Relaxed point defects in Zr4CN3 (C2/m)

Each is one defect in a periodic cell, named by the atoms that it adds and removes. Nearby atoms may have rearranged, and its site needn't be the most stable one. Unless it was free, the lattice is the bulk crystal's, which may come from another functional.

One N vacancy (C9N26Zr36), relaxed in r2SCAN:
71
Lattice="0 -9.7927 0 -6.4041 4.8963 5.5677 -9.8546 0 -5.5714" pbc="T T T"
N -7.404 -8.157 -4.182
N -7.42 -4.896 -4.17
N -7.404 -1.636 -4.182
Zr -8.873 -6.551 -3.484
Zr -8.873 -3.241 -3.484
Zr -8.911 0 -3.542
N -10.355 -8.151 -2.791
N -10.346 -4.896 -2.793
N -10.355 -1.641 -2.791
Zr -6.363 -8.12 -2.103
Zr -11.812 -6.543 -2.081
Zr -6.407 -4.896 -2.069
Zr -11.812 -3.25 -2.081
Zr -6.363 -1.672 -2.103
Zr -11.777 0 -2.066
N -7.87 -6.519 -1.407
N -13.286 -4.896 -1.415
N -7.87 -3.274 -1.407
N -13.283 -1.633 -1.413
N -13.283 1.633 -1.413
Zr -3.961 -6.542 -0.687
Zr -9.363 -4.896 -0.702
Zr -14.791 -3.264 -0.681
Zr -3.961 -3.251 -0.687
Zr -9.393 -1.677 -0.678
Zr -14.79 0 -0.698
Zr -3.991 0 -0.7
Zr -9.393 1.677 -0.678
Zr -14.791 3.264 -0.681
C -5.418 -8.155 0
C -0.001 -6.526 0.001
C -5.423 -4.896 0.004
C -10.839 -3.264 -0.005
C -0.001 -3.267 0.001
C -5.418 -1.637 0
C -10.839 0 0
C -10.839 3.264 -0.005
Zr -1.466 -8.158 0.697
Zr -6.895 -6.548 0.675
Zr -12.307 -4.896 0.701
Zr -1.459 -4.896 0.693
Zr -6.895 -3.244 0.675
Zr -12.306 -1.63 0.687
Zr -1.466 -1.635 0.697
Zr -12.306 1.63 0.687
Zr -6.86 0 0.761
N -2.975 -6.518 1.405
N -8.384 -4.896 1.409
N -2.975 -3.275 1.405
N -8.399 -1.639 1.422
N -2.974 0 1.407
N -8.399 1.639 1.422
Zr -4.452 -4.896 2.069
Zr -9.867 -3.268 2.078
Zr -4.453 -1.63 2.063
Zr -9.86 0 2.051
Zr -4.453 1.63 2.063
Zr -9.867 3.268 2.078
N -5.911 -6.522 2.783
N -11.314 -4.896 2.771
N -5.911 -3.271 2.783
N -11.327 -1.628 2.783
N -5.911 0 2.793
N -11.327 1.628 2.783
Zr -7.375 -4.896 3.506
Zr -7.377 -1.633 3.486
Zr -7.377 1.633 3.486
N -8.852 -3.269 4.167
N -8.848 0 4.171
N -8.852 3.269 4.167
C -6.404 -4.896 5.562
